Relaxed crystal structures

WO2 (Fm-3m), relaxed in r2SCAN+U:
{"group": "Fm-3m", "cell": {"a": 4.956}, "sites": [["W", "4a", 0, 0, 0], ["O", "8c", 0.25, 0.25, 0.25]]}

WO2 (Fm-3m), relaxed in HSE06:
{"group": "Fm-3m", "cell": {"a": 4.92}, "sites": [["W", "4a", 0, 0, 0], ["O", "8c", 0.25, 0.25, 0.25]]}

ZrW3O8 (Pm-3m), relaxed in r2SCAN+U:
{"group": "Pm-3m", "cell": {"a": 4.992}, "sites": [["Zr", "1a", 0, 0, 0], ["W", "3c", 0, 0.5, 0.5], ["O", "8g", 0.2529, 0.2529, 0.2529]]}

WO3 (Pm-3m), relaxed in r2SCAN+U:
{"group": "Pm-3m", "cell": {"a": 3.797}, "sites": [["W", "1a", 0, 0, 0], ["O", "3d", 0.5, 0, 0]]}
